Relaxed structures: Pa-3 PtAs2(100) on I-43d Th3P4(100)

2 cells of PtAs2(100) on 1 of Th3P4(100), with [011] along [001]; the film is strained by +2.0% and +2.0% in the plane and −0.7% along its normal. The learned potential PET-MAD placed the film on the substrate, for up to three pairs of terminations. DFT then relaxed up to 6 Å on each side of the interface, with the rest of the substrate held and the rest of the film rigid, and the same atoms of each slab alone.

The interface (64 As, 44 P, 32 Pt and 33 Th atoms), relaxed in r2SCAN+rVV10:
173
Lattice="8.6495 0 0 0 8.6495 0 0 0 60.48" pbc="T T F"
Th 4.012 1.067 6.919
P 3.296 7.074 7.085
P 1.468 1.735 7.28
Th 2.147 4.501 7.887
P 4.912 3.606 7.997
P 8.042 4.973 8.16
Th 5.563 6.391 8.746
Th 7.559 2.199 8.784
P 7.952 8.011 9.406
P 4.982 0.603 9.455
Th 2.078 8.625 9.794
P 1.489 2.854 10.294
P 2.863 5.871 10.278
Th 4.309 3.215 10.926
Th 8.644 5.421 10.95
P 7.156 2.82 11.56
P 5.806 5.821 11.567
Th 6.491 8.647 11.983
P 3.647 0.678 12.4
P 0.678 7.971 12.4
Th 1.081 2.162 13.079
Th 3.244 6.487 13.079
P 3.647 3.647 13.757
P 0.678 5.003 13.757
Th 6.487 4.325 14.16
P 7.165 1.484 14.563
P 5.809 7.165 14.563
Th 4.325 1.081 15.241
Th 0 7.568 15.241
P 1.484 1.484 15.919
P 2.841 7.165 15.919
Th 2.162 4.325 16.322
P 5.003 3.647 16.725
P 7.971 5.003 16.725
Th 7.568 2.162 17.403
Th 5.406 6.487 17.403
P 5.003 0.678 18.082
P 7.971 7.971 18.082
Th 2.162 0 18.485
P 1.484 2.841 18.887
P 2.841 5.809 18.887
Th 4.325 3.244 19.566
Th 0 5.406 19.566
P 7.165 2.841 20.244
P 5.809 5.809 20.244
Th 6.487 0 20.647
P 3.647 0.678 21.05
P 0.678 7.971 21.05
Th 1.081 2.162 21.728
Th 3.244 6.487 21.728
P 3.647 3.647 22.406
P 0.678 5.003 22.406
Th 6.487 4.325 22.809
P 7.165 1.484 23.212
P 5.809 7.165 23.212
Th 4.325 1.081 23.891
Th 0 7.568 23.891
P 1.484 1.484 24.569
P 2.841 7.165 24.569
Th 2.148 4.33 24.967
P 4.998 3.63 25.396
P 7.982 5.02 25.421
Th 7.592 2.14 26.046
Th 5.396 6.478 26.039
P 4.949 0.713 26.695
P 8.003 7.938 26.784
Th 2.182 8.561 27.118
P 1.536 2.867 27.506
P 2.814 5.809 27.488
Th 4.354 3.465 28.228
Th 8.635 5.337 28.332
P 7.154 2.761 28.799
P 5.811 5.853 28.841
Th 6.299 8.585 29.145
P 3.614 0.951 29.541
P 0.437 7.832 29.855
Th 0.905 1.898 30.092
As 7.719 4.789 31.516
As 2.327 5.814 31.462
As 6.618 1.54 31.736
As 3.451 0.418 31.757
Pt 1.252 8.011 32.221
Pt 1.225 3.784 32.324
Pt 5.614 3.71 32.364
Pt 5.596 8.014 32.413
As 4.42 5.852 32.816
As 3.422 2.632 32.858
As 7.744 6.858 32.861
As 0.088 1.554 32.986
As 2.281 8.106 34.544
As 5.626 0.528 34.621
As 6.66 3.828 34.595
As 1.296 4.859 34.588
Pt 3.449 1.646 35.219
Pt 3.456 5.972 35.219
Pt 7.784 5.983 35.247
Pt 7.792 1.65 35.28
As 1.305 2.82 35.916
As 4.604 3.814 35.898
As 5.608 7.122 35.904
As 0.288 8.123 35.925
As 3.471 0.662 37.531
As 6.788 1.66 37.528
As 7.796 4.986 37.531
As 2.463 5.985 37.528
Pt 1.302 3.825 38.214
Pt 5.625 3.827 38.215
Pt 5.626 8.149 38.214
Pt 1.3 8.152 38.215
As 0.134 1.669 38.9
As 3.454 2.662 38.899
As 4.458 5.994 38.9
As 7.779 6.987 38.899
As 5.617 0.504 40.506
As 6.626 3.83 40.506
As 1.292 4.829 40.506
As 2.301 8.155 40.506
Pt 3.463 1.665 41.192
Pt 7.789 1.661 41.192
Pt 3.464 5.985 41.192
Pt 7.787 5.99 41.192
As 1.31 2.829 41.875
As 4.63 3.82 41.878
As 5.634 7.153 41.875
As 0.306 8.145 41.878
As 3.471 0.662 43.485
As 6.788 1.66 43.482
As 7.796 4.986 43.485
As 2.463 5.985 43.482
Pt 1.302 3.825 44.169
Pt 5.625 3.827 44.169
Pt 5.626 8.149 44.169
Pt 1.3 8.152 44.169
As 0.134 1.669 44.854
As 3.454 2.662 44.853
As 4.458 5.994 44.854
As 7.779 6.987 44.853
As 5.617 0.504 46.46
As 6.626 3.83 46.46
As 1.292 4.829 46.46
As 2.301 8.155 46.46
Pt 3.463 1.665 47.146
Pt 7.789 1.661 47.147
Pt 3.464 5.985 47.147
Pt 7.787 5.99 47.146
As 1.31 2.829 47.829
As 4.63 3.82 47.833
As 5.634 7.153 47.829
As 0.306 8.145 47.833
As 3.473 0.635 49.446
As 6.764 1.669 49.444
As 7.797 4.96 49.446
As 2.439 5.993 49.444
Pt 1.305 3.842 50.119
Pt 5.648 3.823 50.121
Pt 1.324 8.148 50.121
Pt 5.63 8.167 50.119
As 0.173 1.662 50.724
As 3.467 2.696 50.725
As 4.498 5.987 50.724
As 7.792 7.02 50.725
As 5.589 0.504 52.525
As 6.63 3.785 52.531
As 1.264 4.828 52.525
As 2.305 8.11 52.531
Pt 7.815 1.591 52.933
Pt 3.393 1.688 52.935
Pt 3.49 5.916 52.933
Pt 7.718 6.012 52.935
As 1.254 2.648 53.658
As 4.449 3.778 53.66
As 5.579 6.972 53.658
As 0.125 8.103 53.66

The strained slab of Pa-3 PtAs2(100) alone (64 As and 32 Pt atoms), relaxed in r2SCAN+rVV10:
96
Lattice="8.6495 0 0 0 8.6495 0 0 0 35.84" pbc="T T F"
As 3.245 0.245 6.945
As 6.41 1.405 6.944
As 7.57 4.57 6.945
As 2.085 5.729 6.944
Pt 1.073 3.628 7.712
Pt 5.469 3.557 7.712
Pt 1.144 7.882 7.712
Pt 5.397 7.953 7.712
As 8.61 1.426 8.091
As 3.267 2.445 8.092
As 4.285 5.751 8.091
As 7.591 6.77 8.092
As 5.58 0.446 9.827
As 6.611 3.739 9.828
As 1.255 4.771 9.827
As 2.287 8.064 9.828
Pt 3.398 1.58 10.47
Pt 7.744 1.556 10.469
Pt 3.42 5.881 10.469
Pt 7.723 5.904 10.47
As 1.25 2.716 11.148
As 4.557 3.735 11.149
As 5.575 7.04 11.148
As 0.232 8.06 11.149
As 3.423 0.577 12.772
As 6.739 1.576 12.769
As 7.748 4.902 12.772
As 2.415 5.9 12.769
Pt 1.253 3.74 13.456
Pt 5.576 3.743 13.456
Pt 1.251 8.068 13.456
Pt 5.578 8.065 13.456
As 0.085 1.585 14.141
As 3.406 2.578 14.14
As 4.41 5.909 14.141
As 7.731 6.902 14.14
As 5.569 0.42 15.747
As 6.577 3.745 15.747
As 1.244 4.744 15.747
As 2.253 8.07 15.747
Pt 3.414 1.581 16.433
Pt 7.74 1.576 16.433
Pt 3.416 5.901 16.433
Pt 7.739 5.905 16.433
As 1.261 2.744 17.116
As 4.582 3.736 17.12
As 5.586 7.069 17.116
As 0.257 8.06 17.12
As 3.423 0.577 18.726
As 6.739 1.576 18.723
As 7.748 4.902 18.726
As 2.415 5.9 18.723
Pt 1.253 3.74 19.41
Pt 5.576 3.743 19.41
Pt 1.251 8.068 19.41
Pt 5.578 8.065 19.41
As 0.085 1.585 20.095
As 3.406 2.578 20.094
As 4.41 5.909 20.095
As 7.731 6.902 20.094
As 5.569 0.42 21.701
As 6.577 3.745 21.701
As 1.244 4.744 21.701
As 2.253 8.07 21.701
Pt 3.414 1.581 22.387
Pt 7.74 1.576 22.388
Pt 3.416 5.901 22.388
Pt 7.739 5.905 22.387
As 1.261 2.744 23.07
As 4.582 3.736 23.074
As 5.586 7.069 23.07
As 0.257 8.06 23.074
As 3.424 0.551 24.687
As 6.715 1.584 24.685
As 7.749 4.875 24.687
As 2.39 5.909 24.685
Pt 5.6 3.739 25.362
Pt 1.257 3.758 25.36
Pt 1.275 8.063 25.362
Pt 5.581 8.082 25.36
As 0.125 1.578 25.965
As 3.419 2.611 25.966
As 4.449 5.902 25.965
As 7.744 6.936 25.966
As 5.54 0.419 27.766
As 6.582 3.701 27.772
As 1.216 4.744 27.766
As 2.257 8.025 27.772
Pt 7.766 1.506 28.174
Pt 3.344 1.603 28.176
Pt 3.441 5.831 28.174
Pt 7.669 5.928 28.176
As 1.205 2.563 28.899
As 4.401 3.693 28.901
As 5.53 6.888 28.899
As 0.076 8.018 28.901
